Relaxed surfaces of GdVO4 (I41/amd)

Miller indices refer to the conventional cell with roughly a = 7.2 Å, c = 6.3 Å. A slab's termination, or an adsorbate's site, needn't be the most stable one. Unless it was free, the lattice is the bulk crystal's, which may come from another functional.

A (310) slab (10 Gd, 40 O and 10 V atoms), relaxed in r2SCAN:
60
Lattice="6.3415 0 0 -3.1707 11.4043 0 0 0 28.1403" pbc="T T F"
O 2.693 10.568 7.736
O 1.986 0.493 8.415
O 3.479 6.963 8.896
V -2.411 10.826 8.859
Gd 0.762 10.734 9.047
O -1.347 9.486 9.257
O 1.194 8.585 9.56
O 2.809 3.558 10.05
V 2.353 7.366 10.036
Gd -0.878 7.414 10.147
O 2.877 11.303 10.181
O 1.228 6.109 10.407
O -1.259 5.181 10.688
O 3.469 0.117 11.124
V 3.954 3.963 11.178
Gd 0.83 4.014 11.292
O 3.407 7.801 11.34
O 5.1 2.711 11.544
O 1.309 1.819 11.974
O -0.332 8.128 12.248
Gd 5.557 0.58 12.327
V 2.378 0.556 12.376
O 2.908 4.425 12.479
O -1.891 10.721 12.797
O 1.848 9.789 13.072
O 0.315 4.726 13.393
V 0.773 8.543 13.493
Gd 3.925 8.556 13.498
O 3.468 0.975 13.612
O 1.857 7.298 13.913
O 4.484 6.388 14.231
O -0.297 1.304 14.528
V -0.773 5.142 14.649
Gd 2.416 5.129 14.644
O -0.315 8.96 14.748
O 4.494 3.895 15.068
O 1.891 2.964 15.342
O 3.434 9.261 15.662
V 0.793 1.724 15.765
Gd 3.955 1.701 15.813
O 0.332 5.555 15.894
O 1.862 0.463 16.168
O 1.242 10.974 16.598
O 2.935 5.883 16.803
Gd -0.83 9.671 16.85
O -0.298 2.165 17.016
V 2.387 9.722 16.963
O 1.259 8.504 17.453
O -1.228 7.576 17.734
O 3.465 2.384 17.958
Gd 0.878 6.271 17.995
V 3.988 6.319 18.106
O -2.809 10.127 18.092
O -1.194 5.101 18.584
O 1.348 4.199 18.885
Gd -0.761 2.951 19.093
O 2.863 6.724 19.245
V 2.412 2.859 19.281
O 1.185 1.786 19.723
O 3.649 3.113 20.405
